Relaxed structures from a DFT study of interstitial Cl at the 1/2⟨110⟩ 60° dislocation in Cu (Fm-3m)

They can include metastable forms and reference structures, such as a clean host or a free molecule. Learned potentials proposed many of the starting structures, and made any amorphous part.

The defect in the dipole's cell (ClCu630), relaxed in PBEsol with the first 426 atoms held:
631
Lattice="38.3183 0 -0.6299 1.134 24.7042 0.6525 0 0 7.559" pbc="T T T"
Cu 18.339 0.992 -0.262
Cu 37.302 9.267 -0.253
Cu 19.851 2.97 -0.183
Cu 34.447 11.239 -0.177
Cu 25.798 4.902 -0.086
Cu 21.376 4.965 -0.121
Cu 16.905 5.121 -0.135
Cu 22.924 6.986 -0.073
Cu 27.272 6.958 -0.053
Cu 31.613 7.018 -0.056
Cu 18.603 7.118 -0.092
Cu 35.933 7.139 -0.117
Cu 33.022 9.123 -0.106
Cu 36.321 1.027 0.007
Cu 33.232 2.956 -0.027
Cu 37.722 3.107 0.033
Cu 30.205 4.933 -0.049
Cu 34.618 5.036 -0.019
Cu 24.434 9.028 -0.037
Cu 28.729 9.04 -0.048
Cu 20.152 9.137 -0.045
Cu 21.645 11.161 -0.004
Cu 1.882 7.311 0.271
Cu 2.519 1.179 0.718
Cu 0.779 5.183 0.729
Cu 39.147 21.733 0.676
Cu 3.948 3.23 0.837
Cu 7.054 1.239 0.867
Cu 38.01 13.446 0.908
Cu 16.083 1.089 0.986
Cu 11.574 1.232 0.953
Cu 8.514 3.272 1.002
Cu 5.376 5.264 1.049
Cu 36.582 11.314 0.997
Cu 17.604 3.058 1.067
Cu 13.071 3.241 1.051
Cu 19.151 5.034 1.129
Cu 14.624 5.216 1.125
Cu 9.965 5.306 1.124
Cu 38.073 7.225 1.056
Cu 35.164 9.186 1.094
Cu 23.59 4.921 1.154
Cu 28.002 4.907 1.194
Cu 32.408 4.977 1.225
Cu 20.756 7.04 1.176
Cu 25.098 6.959 1.198
Cu 29.444 6.98 1.209
Cu 33.777 7.071 1.185
Cu 16.478 7.215 1.163
Cu 8.213 7.37 1.197
Cu 12.332 7.409 1.169
Cu 26.582 9.021 1.222
Cu 22.288 9.067 1.22
Cu 30.876 9.075 1.191
Cu 18.027 9.23 1.212
Cu 13.807 9.441 1.219
Cu 9.595 9.493 1.25
Cu 35.471 3.026 1.258
Cu 36.843 5.107 1.274
Cu 5.38 9.435 1.33
Cu 19.519 11.247 1.256
Cu 6.79 11.538 1.327
Cu 15.279 11.455 1.26
Cu 11.032 11.574 1.276
Cu 16.753 13.47 1.3
Cu 8.23 13.638 1.325
Cu 12.496 13.624 1.302
Cu 18.243 15.485 1.344
Cu 9.696 15.72 1.333
Cu 13.987 15.659 1.337
Cu 6.839 17.767 1.347
Cu 3.883 19.775 1.335
Cu 2.234 23.81 1.326
Cu 4.005 7.338 1.35
Cu 2.533 11.462 1.442
Cu 3.964 13.57 1.393
Cu 1.111 15.571 1.445
Cu 5.401 15.675 1.358
Cu 2.503 17.683 1.365
Cu 15.524 17.684 1.382
Cu 11.186 17.778 1.36
Cu 17.148 19.687 1.429
Cu 8.288 19.837 1.367
Cu 12.703 19.811 1.406
Cu 5.296 21.849 1.355
Cu 9.753 21.882 1.421
Cu 6.732 23.905 1.412
Cu 1.119 9.351 1.524
Cu 14.21 21.822 1.469
Cu 15.713 23.815 1.548
Cu 11.227 23.913 1.505
Cu 0.26 1.11 1.93
Cu 38.3 23.733 1.927
Cu 1.669 3.186 1.986
Cu 38.663 17.619 2.031
Cu 4.785 1.219 2.052
Cu 9.318 1.248 2.18
Cu 13.827 1.177 2.232
Cu 6.231 3.251 2.2
Cu 3.078 5.236 2.17
Cu 38.716 11.397 2.162
Cu 37.29 15.494 2.156
Cu 18.339 0.992 2.257
Cu 19.851 2.97 2.336
Cu 15.343 3.156 2.32
Cu 10.794 3.279 2.294
Cu 37.302 9.267 2.267
Cu 34.447 11.239 2.343
Cu 25.798 4.902 2.434
Cu 21.376 4.965 2.399
Cu 16.905 5.121 2.384
Cu 7.662 5.286 2.365
Cu 12.299 5.29 2.387
Cu 22.924 6.986 2.447
Cu 18.603 7.118 2.427
Cu 35.933 7.139 2.403
Cu 14.389 7.326 2.424
Cu 10.282 7.41 2.438
Cu 33.022 9.123 2.414
Cu 36.321 1.027 2.526
Cu 33.232 2.956 2.492
Cu 30.205 4.933 2.47
Cu 34.618 5.036 2.501
Cu 27.272 6.958 2.466
Cu 31.613 7.018 2.463
Cu 6.117 7.343 2.503
Cu 24.434 9.028 2.483
Cu 28.729 9.04 2.472
Cu 20.152 9.137 2.475
Cu 15.915 9.339 2.473
Cu 7.49 9.461 2.54
Cu 11.7 9.499 2.49
Cu 21.645 11.161 2.515
Cu 17.398 11.351 2.517
Cu 13.156 11.537 2.525
Cu 37.722 3.107 2.552
Cu 4.665 11.505 2.634
Cu 8.911 11.566 2.556
Cu 18.872 13.364 2.558
Cu 6.098 13.609 2.611
Cu 10.362 13.648 2.569
Cu 14.627 13.561 2.56
Cu 16.121 15.583 2.602
Cu 7.548 15.706 2.6
Cu 11.843 15.705 2.593
Cu 4.669 17.732 2.61
Cu 13.359 17.744 2.632
Cu 9.011 17.784 2.611
Cu 1.675 19.72 2.579
Cu 6.086 19.815 2.609
Cu 10.493 19.836 2.647
Cu 3.066 21.799 2.589
Cu 7.524 21.876 2.647
Cu 4.482 23.87 2.623
Cu 3.256 9.406 2.669
Cu 1.828 13.517 2.715
Cu 3.254 15.63 2.651
Cu 17.672 17.601 2.65
Cu 14.919 19.76 2.68
Cu 16.449 21.751 2.742
Cu 11.98 21.866 2.709
Cu 8.982 23.918 2.724
Cu 1.882 7.311 2.79
Cu 17.964 23.725 2.821
Cu 13.468 23.881 2.791
Cu 2.519 1.179 3.238
Cu 0.779 5.183 3.249
Cu 39.147 21.733 3.195
Cu 7.054 1.239 3.387
Cu 3.948 3.23 3.357
Cu 38.01 13.446 3.427
Cu 16.083 1.089 3.505
Cu 11.574 1.232 3.472
Cu 8.514 3.272 3.521
Cu 36.582 11.314 3.517
Cu 17.604 3.058 3.587
Cu 13.071 3.241 3.571
Cu 19.151 5.034 3.649
Cu 14.624 5.216 3.644
Cu 5.376 5.264 3.569
Cu 9.965 5.306 3.644
Cu 38.073 7.225 3.576
Cu 35.164 9.186 3.614
Cu 23.59 4.921 3.674
Cu 28.002 4.907 3.713
Cu 32.408 4.977 3.744
Cu 20.756 7.04 3.696
Cu 25.098 6.959 3.718
Cu 29.444 6.98 3.729
Cu 33.777 7.071 3.705
Cu 16.478 7.215 3.683
Cu 8.213 7.37 3.717
Cu 12.332 7.409 3.689
Cu 26.582 9.021 3.741
Cu 22.288 9.067 3.739
Cu 30.876 9.075 3.711
Cu 18.027 9.23 3.732
Cu 13.807 9.441 3.739
Cu 35.471 3.026 3.777
Cu 36.843 5.107 3.793
Cu 5.38 9.435 3.849
Cu 9.595 9.493 3.769
Cu 19.519 11.247 3.776
Cu 6.79 11.538 3.847
Cu 15.279 11.455 3.779
Cu 11.032 11.574 3.796
Cu 16.753 13.47 3.819
Cu 8.23 13.638 3.844
Cu 12.496 13.624 3.822
Cu 2.234 23.81 3.846
Cu 4.005 7.338 3.87
Cu 3.964 13.57 3.913
Cu 18.243 15.485 3.864
Cu 5.401 15.675 3.878
Cu 9.696 15.72 3.853
Cu 13.987 15.659 3.857
Cu 2.503 17.683 3.885
Cu 15.524 17.684 3.902
Cu 6.839 17.767 3.866
Cu 11.186 17.778 3.88
Cu 17.148 19.687 3.948
Cu 3.883 19.775 3.854
Cu 8.288 19.837 3.887
Cu 12.703 19.811 3.925
Cu 5.296 21.849 3.875
Cu 9.753 21.882 3.941
Cu 6.732 23.905 3.932
Cu 1.119 9.351 4.043
Cu 2.533 11.462 3.961
Cu 1.111 15.571 3.965
Cu 14.21 21.822 3.989
Cu 11.227 23.913 4.024
Cu 15.713 23.815 4.068
Cu 0.26 1.11 4.449
Cu 38.3 23.733 4.447
Cu 1.669 3.186 4.505
Cu 38.663 17.619 4.55
Cu 4.785 1.219 4.571
Cu 9.318 1.248 4.7
Cu 6.231 3.251 4.719
Cu 3.078 5.236 4.69
Cu 38.716 11.397 4.681
Cu 37.29 15.494 4.676
Cu 18.339 0.992 4.777
Cu 13.827 1.177 4.751
Cu 15.343 3.156 4.84
Cu 10.794 3.279 4.814
Cu 37.302 9.267 4.786
Cu 19.851 2.97 4.856
Cu 21.376 4.965 4.919
Cu 16.905 5.121 4.904
Cu 7.662 5.286 4.885
Cu 12.299 5.29 4.907
Cu 18.603 7.118 4.947
Cu 35.933 7.139 4.922
Cu 14.389 7.326 4.943
Cu 33.022 9.123 4.934
Cu 34.447 11.239 4.862
Cu 36.321 1.027 5.046
Cu 33.232 2.956 5.012
Cu 25.798 4.902 4.953
Cu 30.205 4.933 4.99
Cu 34.618 5.036 5.02
Cu 22.924 6.986 4.966
Cu 27.272 6.958 4.986
Cu 31.613 7.018 4.983
Cu 6.117 7.343 5.022
Cu 10.282 7.41 4.958
Cu 24.434 9.028 5.003
Cu 28.729 9.04 4.992
Cu 20.152 9.137 4.994
Cu 15.915 9.339 4.992
Cu 11.7 9.499 5.01
Cu 21.645 11.161 5.035
Cu 17.398 11.351 5.037
Cu 13.156 11.537 5.045
Cu 37.722 3.107 5.072
Cu 7.49 9.461 5.06
Cu 8.911 11.566 5.076
Cu 18.872 13.364 5.078
Cu 6.098 13.609 5.131
Cu 10.362 13.648 5.089
Cu 14.627 13.561 5.08
Cu 16.121 15.583 5.122
Cu 7.548 15.706 5.12
Cu 11.843 15.705 5.113
Cu 4.669 17.732 5.129
Cu 9.011 17.784 5.13
Cu 1.675 19.72 5.099
Cu 6.086 19.815 5.129
Cu 3.066 21.799 5.109
Cu 4.482 23.87 5.142
Cu 3.256 9.406 5.188
Cu 4.665 11.505 5.153
Cu 1.828 13.517 5.234
Cu 3.254 15.63 5.17
Cu 17.672 17.601 5.17
Cu 13.359 17.744 5.151
Cu 10.493 19.836 5.167
Cu 14.919 19.76 5.199
Cu 7.524 21.876 5.167
Cu 11.98 21.866 5.229
Cu 8.982 23.918 5.244
Cu 1.882 7.311 5.31
Cu 16.449 21.751 5.262
Cu 17.964 23.725 5.341
Cu 13.468 23.881 5.311
Cu 39.147 21.733 5.715
Cu 2.519 1.179 5.758
Cu 0.779 5.183 5.768
Cu 7.054 1.239 5.907
Cu 3.948 3.23 5.877
Cu 38.01 13.446 5.947
Cu 16.083 1.089 6.025
Cu 11.574 1.232 5.992
Cu 8.514 3.272 6.041
Cu 36.582 11.314 6.036
Cu 17.604 3.058 6.107
Cu 13.071 3.241 6.09
Cu 5.376 5.264 6.088
Cu 38.073 7.225 6.096
Cu 35.164 9.186 6.133
Cu 23.59 4.921 6.194
Cu 28.002 4.907 6.233
Cu 19.151 5.034 6.168
Cu 14.624 5.216 6.164
Cu 9.965 5.306 6.164
Cu 20.756 7.04 6.215
Cu 25.098 6.959 6.237
Cu 29.444 6.98 6.249
Cu 33.777 7.071 6.224
Cu 16.478 7.215 6.202
Cu 8.213 7.37 6.236
Cu 12.332 7.409 6.209
Cu 30.876 9.075 6.231
Cu 35.471 3.026 6.297
Cu 32.408 4.977 6.264
Cu 36.843 5.107 6.313
Cu 26.582 9.021 6.261
Cu 22.288 9.067 6.259
Cu 18.027 9.23 6.251
Cu 13.807 9.441 6.258
Cu 9.595 9.493 6.289
Cu 19.519 11.247 6.296
Cu 15.279 11.455 6.299
Cu 11.032 11.574 6.316
Cu 16.753 13.47 6.339
Cu 12.496 13.624 6.342
Cu 4.005 7.338 6.389
Cu 5.38 9.435 6.369
Cu 6.79 11.538 6.367
Cu 3.964 13.57 6.433
Cu 8.23 13.638 6.364
Cu 18.243 15.485 6.384
Cu 5.401 15.675 6.397
Cu 9.696 15.72 6.373
Cu 13.987 15.659 6.377
Cu 2.503 17.683 6.404
Cu 15.524 17.684 6.422
Cu 6.839 17.767 6.386
Cu 11.186 17.778 6.4
Cu 3.883 19.775 6.374
Cu 8.288 19.837 6.406
Cu 12.703 19.811 6.445
Cu 5.296 21.849 6.395
Cu 2.234 23.81 6.365
Cu 2.533 11.462 6.481
Cu 1.111 15.571 6.484
Cu 17.148 19.687 6.468
Cu 14.21 21.822 6.509
Cu 9.753 21.882 6.461
Cu 6.732 23.905 6.452
Cu 11.227 23.913 6.544
Cu 1.119 9.351 6.563
Cu 15.713 23.815 6.588
Cu 0.26 1.11 6.969
Cu 1.669 3.186 7.025
Cu 38.3 23.733 6.966
Cu 4.785 1.219 7.091
Cu 38.663 17.619 7.07
Cu 9.318 1.248 7.22
Cu 6.231 3.251 7.239
Cu 3.078 5.236 7.209
Cu 38.716 11.397 7.201
Cu 37.29 15.494 7.196
Cu 13.827 1.177 7.271
Cu 10.794 3.279 7.334
Cu 15.343 3.156 7.359
Cu 7.662 5.286 7.405
Cu 12.299 5.29 7.426
Cu 6.117 7.343 7.542
Cu 14.389 7.326 7.463
Cu 10.282 7.41 7.478
Cu 15.915 9.339 7.512
Cu 11.7 9.499 7.53
Cu 7.49 9.461 7.58
Cu 17.398 11.351 7.556
Cu 13.156 11.537 7.565
Cu 8.911 11.566 7.595
Cu 18.872 13.364 7.599
Cu 10.362 13.648 7.61
Cu 14.627 13.561 7.599
Cu 16.121 15.583 7.641
Cu 7.548 15.706 7.64
Cu 11.843 15.705 7.633
Cu 4.669 17.732 7.649
Cu 1.675 19.72 7.619
Cu 6.086 19.815 7.648
Cu 3.066 21.799 7.628
Cu 3.256 9.406 7.708
Cu 4.665 11.505 7.673
Cu 6.098 13.609 7.651
Cu 3.254 15.63 7.69
Cu 17.672 17.601 7.689
Cu 13.359 17.744 7.671
Cu 9.011 17.784 7.651
Cu 10.493 19.836 7.686
Cu 14.919 19.76 7.72
Cu 7.524 21.876 7.688
Cu 11.98 21.866 7.75
Cu 4.482 23.87 7.662
Cu 1.828 13.517 7.754
Cu 16.449 21.751 7.781
Cu 8.982 23.918 7.763
Cu 13.468 23.881 7.83
Cu 17.964 23.725 7.86
Cu 22.823 0.876 -0.226
Cu 27.324 0.763 -0.091
Cu 28.771 2.844 -0.063
Cu 24.323 2.874 -0.135
Cu 30.186 11.117 -0.072
Cu 31.629 13.215 -0.12
Cu 31.79 0.867 -0.032
Cu 25.908 11.078 -0.018
Cu 27.369 13.128 -0.019
Cu 23.111 13.198 0.025
Cu 28.812 15.195 -0.037
Cu 24.579 15.236 0.051
Cu 26.069 17.284 0.085
Cu 21.903 17.417 0.124
Cu 27.759 19.323 0.235
Cu 23.601 19.456 0.186
Cu 25.414 21.464 0.253
Cu 22.445 23.588 0.325
Cu 26.951 23.478 0.411
Cu 29.935 21.189 0.567
Cu 31.467 23.444 0.608
Cu 33.494 19.51 0.739
Cu 37.819 19.65 0.707
Cu 34.725 21.608 0.656
Cu 36.064 23.673 0.651
Cu 36.519 17.542 0.834
Cu 20.583 0.928 1.01
Cu 35.163 15.416 0.968
Cu 32.29 17.37 1.005
Cu 25.067 0.835 1.079
Cu 22.088 2.918 1.096
Cu 32.319 11.171 1.142
Cu 33.754 13.29 1.068
Cu 30.924 15.27 1.136
Cu 29.548 0.786 1.201
Cu 34.064 0.957 1.243
Cu 26.555 2.842 1.166
Cu 30.99 2.889 1.215
Cu 28.048 11.08 1.22
Cu 29.501 13.153 1.197
Cu 23.772 11.105 1.25
Cu 25.234 13.144 1.268
Cu 20.992 13.272 1.294
Cu 26.688 15.175 1.275
Cu 22.471 15.303 1.329
Cu 28.126 17.219 1.287
Cu 23.986 17.343 1.369
Cu 19.794 17.498 1.388
Cu 21.451 19.522 1.441
Cu 25.734 19.382 1.481
Cu 23.134 21.54 1.501
Cu 18.675 21.676 1.497
Cu 27.61 21.404 1.593
Cu 24.689 23.53 1.603
Cu 20.204 23.652 1.575
Cu 29.218 23.364 1.825
Cu 32.468 21.523 1.876
Cu 36.942 21.67 1.928
Cu 33.8 23.594 1.889
Cu 31.34 19.408 1.991
Cu 35.645 19.584 1.985
Cu 35.88 13.365 2.246
Cu 34.394 17.464 2.173
Cu 22.828 0.872 2.294
Cu 33.038 15.338 2.316
Cu 28.992 19.417 2.264
Cu 27.324 0.787 2.421
Cu 24.324 2.876 2.387
Cu 30.186 11.113 2.448
Cu 31.624 13.222 2.399
Cu 30.214 17.281 2.433
Cu 31.82 0.89 2.485
Cu 28.772 2.856 2.452
Cu 25.907 11.074 2.5
Cu 27.366 13.12 2.501
Cu 23.108 13.192 2.544
Cu 28.816 15.171 2.474
Cu 24.569 15.216 2.568
Cu 20.36 15.385 2.6
Cu 26.04 17.231 2.588
Cu 21.892 17.413 2.644
Cu 23.572 19.454 2.691
Cu 19.298 19.601 2.698
Cu 25.369 21.49 2.793
Cu 20.905 21.598 2.763
Cu 22.447 23.585 2.846
Cu 26.923 23.513 2.913
Cu 30.221 21.427 3.087
Cu 31.556 23.519 3.124
Cu 37.817 19.65 3.227
Cu 34.716 21.606 3.172
Cu 36.065 23.672 3.168
Cu 33.467 19.516 3.261
Cu 36.522 17.54 3.354
Cu 20.584 0.928 3.529
Cu 35.162 15.415 3.487
Cu 32.287 17.388 3.548
Cu 25.073 0.834 3.605
Cu 22.09 2.916 3.614
Cu 33.752 13.29 3.587
Cu 29.584 0.846 3.719
Cu 26.556 2.847 3.688
Cu 31.002 2.908 3.735
Cu 28.047 11.078 3.741
Cu 32.318 11.173 3.661
Cu 29.498 13.148 3.719
Cu 30.923 15.253 3.675
Cu 28.136 17.159 3.748
Cu 34.077 0.963 3.764
Cu 23.772 11.104 3.77
Cu 25.234 13.137 3.787
Cu 20.991 13.271 3.814
Cu 26.684 15.163 3.796
Cu 22.466 15.301 3.848
Cu 23.973 17.332 3.887
Cu 19.792 17.497 3.911
Cu 25.591 19.334 3.965
Cu 21.446 19.519 3.963
Cu 23.137 21.536 4.031
Cu 18.678 21.676 4.015
Cu 27.814 21.649 4.087
Cu 24.69 23.536 4.135
Cu 20.205 23.652 4.094
Cl 27.848 19.425 4.263
Cu 29.329 23.498 4.341
Cu 32.48 21.539 4.408
Cu 36.938 21.67 4.446
Cu 33.826 23.606 4.412
Cu 31.244 19.446 4.487
Cu 35.64 19.584 4.502
Cu 34.397 17.464 4.693
Cu 22.828 0.873 4.816
Cu 35.881 13.364 4.764
Cu 33.04 15.338 4.839
Cu 27.333 0.798 4.946
Cu 24.325 2.875 4.907
Cu 31.626 13.221 4.923
Cu 31.83 0.904 5.007
Cu 28.776 2.862 4.977
Cu 25.907 11.073 5.021
Cu 30.186 11.114 4.968
Cu 27.366 13.119 5.022
Cu 28.804 15.183 5.009
Cu 30.194 17.277 4.957
Cu 23.107 13.19 5.064
Cu 24.565 15.208 5.089
Cu 20.361 15.385 5.121
Cu 26.033 17.202 5.114
Cu 21.896 17.414 5.167
Cu 23.57 19.457 5.243
Cu 19.297 19.601 5.218
Cu 25.403 21.497 5.305
Cu 20.905 21.598 5.283
Cu 22.446 23.587 5.366
Cu 26.967 23.501 5.463
Cu 30.246 21.514 5.63
Cu 31.583 23.554 5.648
Cu 37.818 19.65 5.746
Cu 34.719 21.608 5.696
Cu 36.067 23.674 5.691
Cu 33.467 19.518 5.759
Cu 36.525 17.54 5.872
Cu 20.582 0.929 6.049
Cu 35.166 15.413 6.005
Cu 29.304 19.361 6.044
Cu 25.074 0.826 6.123
Cu 22.088 2.918 6.133
Cu 33.756 13.286 6.106
Cu 32.281 17.386 6.061
Cu 29.563 0.811 6.242
Cu 26.555 2.842 6.212
Cu 32.319 11.17 6.18
Cu 29.5 13.156 6.237
Cu 30.92 15.268 6.204
Cu 34.07 0.961 6.287
Cu 30.994 2.897 6.258
Cu 23.773 11.105 6.291
Cu 28.048 11.079 6.262
Cu 25.235 13.143 6.309
Cu 20.992 13.272 6.334
Cu 26.687 15.174 6.321
Cu 28.095 17.232 6.312
Cu 22.472 15.303 6.369
Cu 23.993 17.344 6.411
Cu 19.794 17.499 6.431
Cu 25.731 19.372 6.471
Cu 21.447 19.523 6.486
Cu 18.675 21.676 6.534
Cu 27.746 21.45 6.628
Cu 23.139 21.541 6.552
Cu 20.204 23.653 6.613
Cu 24.696 23.531 6.654
Cu 32.482 21.55 6.937
Cu 29.26 23.426 6.865
Cu 33.812 23.605 6.937
Cu 35.644 19.583 7.018
Cu 36.941 21.67 6.966
Cu 31.383 19.445 7.074
Cu 34.398 17.461 7.205
Cu 35.881 13.365 7.285
Cu 33.046 15.331 7.352
Cu 30.149 17.401 7.489
Cu 20.363 15.386 7.639
Cu 19.298 19.602 7.739
Cu 20.897 21.602 7.801
